Relaxed point defects in BaCN2 (I4/mcm)

Each is one defect in a periodic cell, named by the atoms that it adds and removes. Nearby atoms may have rearranged, and its site needn't be the most stable one. Unless it was free, the lattice is the bulk crystal's, which may come from another functional.

One interstitial H atom (Ba2C2HN4, net moment 1 μB), relaxed in r2SCAN with the lattice free:
9
Lattice="0.0939 0.0948 -7.5169 2.7859 2.7835 11.1996 2.9384 -3.2216 11.2763" pbc="T T T"
H 1.509 -1.51 3.48
N 2.072 -0.957 4.121
C 2.852 -0.174 7.449
N 2 0.717 7.446
N 3.742 -1.028 7.453
Ba 2.77 2.757 9.346
C 2.81 -0.209 10.988
N 3.663 0.638 11.322
Ba 5.694 -0.352 16.862
